Relaxed crystal structures

BaMg4Pd2 (P42/mnm), relaxed in r2SCAN:
{"group": "P4_2/mnm", "cell": {"a": 8.462, "c": 4.458}, "sites": [["Ba", "2a", 0, 0, 0], ["Mg", "8i", 0.1589, 0.5896, 0], ["Pd", "4f", 0.2716, 0.2716, 0]]}

AcMg4Pd2 (P42/mnm), relaxed in r2SCAN:
{"group": "P4_2/mnm", "cell": {"a": 8.312, "c": 4.467}, "sites": [["Ac", "2a", 0, 0, 0], ["Mg", "8i", 0.1609, 0.5879, 0], ["Pd", "4f", 0.2725, 0.2725, 0]]}

LaMg4Pd2 (P42/mnm), relaxed in r2SCAN:
{"group": "P4_2/mnm", "cell": {"a": 8.128, "c": 4.525}, "sites": [["La", "2a", 0, 0, 0], ["Mg", "8i", 0.1628, 0.5852, 0], ["Pd", "4f", 0.2628, 0.2628, 0]]}

PrMg4Pd2 (P42/mnm), relaxed in r2SCAN:
{"group": "P4_2/mnm", "cell": {"a": 8.155, "c": 4.436}, "sites": [["Pr", "2a", 0, 0, 0], ["Mg", "8i", 0.1639, 0.5866, 0], ["Pd", "4f", 0.2705, 0.2705, 0]]}

SrMg4Pd2 (P42/mnm), relaxed in r2SCAN:
{"group": "P4_2/mnm", "cell": {"a": 8.321, "c": 4.426}, "sites": [["Sr", "2a", 0, 0, 0], ["Mg", "8i", 0.162, 0.5882, 0], ["Pd", "4f", 0.2716, 0.2716, 0]]}

YMg4Pd2 (P42/mnm), relaxed in r2SCAN:
{"group": "P4_2/mnm", "cell": {"a": 7.993, "c": 4.473}, "sites": [["Y", "2a", 0, 0, 0], ["Mg", "8i", 0.1655, 0.5852, 0], ["Pd", "4f", 0.264, 0.264, 0]]}
